Relaxed structures: P6/mmm MgB2(10-11) on Fm-3m MgO(100)

4 cells of MgB2(10-11) on 6 of MgO(100), with [1-210] along [011]; the film is strained by +1.2% and −3.5% in the plane and −0.1% along its normal. The learned potential PET-MAD placed the film on the substrate, for up to three pairs of terminations. DFT then relaxed up to 6 Å on each side of the interface, with the rest of the substrate held and the rest of the film rigid, and the same atoms of each slab alone.

The interface (48 B, 78 Mg and 54 O atoms), relaxed in r2SCAN+rVV10:
180
Lattice="5.9181 0 0 0 8.8772 0 0 0 43.2" pbc="T T F"
Mg 2.956 0 6.643
Mg 5.915 0 6.643
O 1.477 1.479 6.627
O 4.436 1.479 6.627
Mg 2.956 2.959 6.643
Mg 5.915 2.959 6.643
O 1.477 4.438 6.627
O 4.436 4.438 6.627
Mg 2.956 5.918 6.643
Mg 5.915 5.918 6.643
O 1.477 7.397 6.627
O 4.436 7.397 6.627
Mg 1.477 1.479 8.731
Mg 4.436 1.479 8.731
Mg 1.477 4.439 8.731
Mg 4.436 4.439 8.731
Mg 1.477 7.397 8.731
Mg 4.436 7.397 8.731
O 2.956 -0.001 8.75
O 5.915 -0.001 8.75
O 2.956 2.958 8.75
O 5.915 2.958 8.75
O 2.956 5.918 8.75
O 5.915 5.918 8.75
Mg 2.957 0 10.826
Mg 5.916 0 10.826
O 1.478 1.479 10.843
O 4.437 1.479 10.843
Mg 2.957 2.959 10.826
Mg 5.916 2.959 10.826
O 1.478 4.438 10.843
O 4.437 4.438 10.843
Mg 2.957 5.918 10.826
Mg 5.916 5.918 10.826
O 1.478 7.397 10.843
O 4.437 7.397 10.843
O 0 0 12.926
O 2.959 0 12.926
Mg 1.48 1.48 12.926
Mg 4.439 1.48 12.926
O 0 2.959 12.926
O 2.959 2.959 12.926
Mg 1.48 4.439 12.926
Mg 4.439 4.439 12.926
O 0 5.918 12.926
O 2.959 5.918 12.926
Mg 1.48 7.398 12.926
Mg 4.439 7.398 12.926
Mg 0 0 15.018
Mg 2.959 0 15.018
O 1.48 1.48 15.018
O 4.439 1.48 15.018
Mg 0 2.959 15.018
Mg 2.959 2.959 15.018
O 1.48 4.439 15.018
O 4.439 4.439 15.018
Mg 0 5.918 15.018
Mg 2.959 5.918 15.018
O 1.48 7.398 15.018
O 4.439 7.398 15.018
O 0 0 17.111
O 2.959 0 17.111
Mg 1.48 1.48 17.111
Mg 4.439 1.48 17.111
O 0 2.959 17.111
O 2.959 2.959 17.111
Mg 1.48 4.439 17.111
Mg 4.439 4.439 17.111
O 0 5.918 17.111
O 2.959 5.918 17.111
Mg 1.48 7.398 17.111
Mg 4.439 7.398 17.111
O 1.48 1.477 19.209
O 4.438 1.477 19.209
Mg 0 2.97 19.221
Mg 2.959 2.97 19.221
O 1.48 4.447 19.222
O 4.438 4.447 19.222
Mg 0 5.904 19.211
Mg 2.959 5.904 19.21
O 1.48 7.385 19.201
O 4.438 7.385 19.201
Mg 0 8.874 19.2
Mg 2.959 8.874 19.2
Mg 1.479 1.506 21.292
Mg 4.438 1.506 21.292
O 0 2.974 21.308
O 2.959 2.974 21.308
Mg 1.479 7.379 21.266
Mg 4.438 7.379 21.266
O 0 8.824 21.281
O 2.959 8.824 21.281
Mg 1.479 4.423 21.373
Mg 4.438 4.423 21.373
O 0 5.941 21.361
O 2.959 5.941 21.361
Mg 0 0.049 23.309
Mg 2.959 0.049 23.309
O 1.479 1.417 23.29
O 4.438 1.417 23.29
O 1.479 4.481 23.471
O 4.438 4.481 23.471
Mg 0 5.902 23.485
Mg 2.959 5.902 23.485
Mg 0 2.902 23.555
Mg 2.959 2.902 23.555
O 1.479 7.43 23.587
O 4.438 7.43 23.587
B 1.479 7.125 25.261
B 4.438 7.125 25.261
Mg 1.479 4.645 25.801
Mg 4.438 4.645 25.801
B 0 2.774 25.918
B 2.959 2.774 25.918
B 0 6.724 25.966
B 2.959 6.724 25.966
Mg 0 0.421 26.192
Mg 2.959 0.421 26.192
B 1.479 2.313 26.372
B 4.438 2.312 26.372
B 0 5.734 27.581
B 2.959 5.734 27.581
B 1.479 1.169 27.86
B 4.438 1.169 27.86
Mg 1.479 7.602 28.102
Mg 4.438 7.602 28.102
Mg 0 3.232 28.164
Mg 2.959 3.232 28.164
B 1.479 5.202 28.365
B 4.438 5.202 28.365
B 0 0.69 28.502
B 2.959 0.69 28.502
B 1.479 4.136 29.802
B 4.438 4.136 29.802
B 0 8.498 29.896
B 2.959 8.498 29.896
Mg 0 6.045 30.207
Mg 2.959 6.045 30.207
Mg 1.479 1.584 30.253
Mg 4.438 1.584 30.253
B 0 3.537 30.592
B 2.959 3.537 30.592
B 1.479 7.976 30.592
B 4.438 7.976 30.592
B 0 2.458 31.997
B 2.959 2.458 31.997
B 1.48 6.896 31.997
B 4.439 6.896 31.997
Mg 1.477 4.409 32.325
Mg 4.436 4.409 32.325
Mg 2.957 8.848 32.325
Mg 5.916 8.848 32.325
B 1.48 1.903 32.693
B 4.439 1.903 32.693
B 0 6.342 32.693
B 2.959 6.342 32.693
B 1.48 0.827 34.11
B 4.438 0.827 34.11
B 0 5.266 34.11
B 2.959 5.266 34.11
Mg 2.957 2.787 34.369
Mg 5.916 2.787 34.369
Mg 1.477 7.226 34.369
Mg 4.436 7.226 34.369
B 0 0.344 34.796
B 2.959 0.344 34.796
B 1.48 4.783 34.796
B 4.439 4.783 34.796
B 1.478 3.68 36.323
B 4.438 3.68 36.323
B 2.958 8.118 36.323
B 5.917 8.118 36.323
Mg 1.474 1.196 36.593
Mg 4.433 1.196 36.593
Mg 2.954 5.635 36.593
Mg 5.913 5.635 36.593
B 0 3.193 36.713
B 2.959 3.193 36.713
B 1.479 7.632 36.713
B 4.438 7.632 36.713

The strained slab of P6/mmm MgB2(10-11) alone (48 B and 24 Mg atoms), relaxed in r2SCAN+rVV10:
72
Lattice="5.9181 0 0 0 8.8772 0 0 0 24" pbc="T T F"
B 2.958 2.703 6.498
B 5.917 2.703 6.498
B 1.479 7.142 6.498
B 4.438 7.142 6.498
Mg 2.958 0.261 6.651
Mg 5.918 0.261 6.651
Mg 1.479 4.699 6.651
Mg 4.438 4.699 6.651
B 1.479 2.231 6.873
B 4.438 2.231 6.873
B 2.958 6.669 6.873
B 5.917 6.669 6.873
B 1.479 1.156 8.464
B 4.438 1.156 8.464
B 0 5.594 8.464
B 2.959 5.594 8.464
Mg -0.001 3.156 8.862
Mg 2.959 3.157 8.862
Mg 1.479 7.595 8.862
Mg 4.438 7.595 8.862
B -0.001 0.688 9.132
B 2.959 0.688 9.132
B 1.479 5.126 9.132
B 4.438 5.126 9.132
B 1.479 4.043 10.575
B 4.438 4.043 10.575
B 0 8.482 10.575
B 2.959 8.482 10.575
Mg 1.479 1.546 10.938
Mg 4.438 1.546 10.938
Mg 0 5.984 10.938
Mg 2.959 5.984 10.938
B 0 3.492 11.298
B 2.959 3.492 11.298
B 1.479 7.93 11.298
B 4.438 7.93 11.298
B 0 2.412 12.703
B 2.959 2.412 12.703
B 1.48 6.851 12.703
B 4.439 6.851 12.703
Mg 1.477 4.363 13.032
Mg 4.436 4.363 13.032
Mg 2.957 8.802 13.032
Mg 5.916 8.802 13.032
B 1.48 1.857 13.399
B 4.439 1.857 13.399
B 0 6.296 13.399
B 2.959 6.296 13.399
B 1.479 0.782 14.816
B 4.438 0.782 14.816
B 0 5.22 14.816
B 2.959 5.22 14.816
Mg 2.956 2.741 15.075
Mg 5.915 2.741 15.075
Mg 1.477 7.18 15.075
Mg 4.436 7.18 15.075
B 0 0.298 15.502
B 2.959 0.298 15.502
B 1.48 4.737 15.502
B 4.438 4.737 15.502
B 1.478 3.634 17.029
B 4.437 3.634 17.029
B 2.958 8.072 17.029
B 5.917 8.072 17.029
Mg 1.474 1.151 17.299
Mg 4.433 1.151 17.299
Mg 2.954 5.589 17.299
Mg 5.913 5.589 17.299
B 0 3.148 17.419
B 2.959 3.148 17.419
B 1.479 7.586 17.419
B 4.438 7.586 17.419
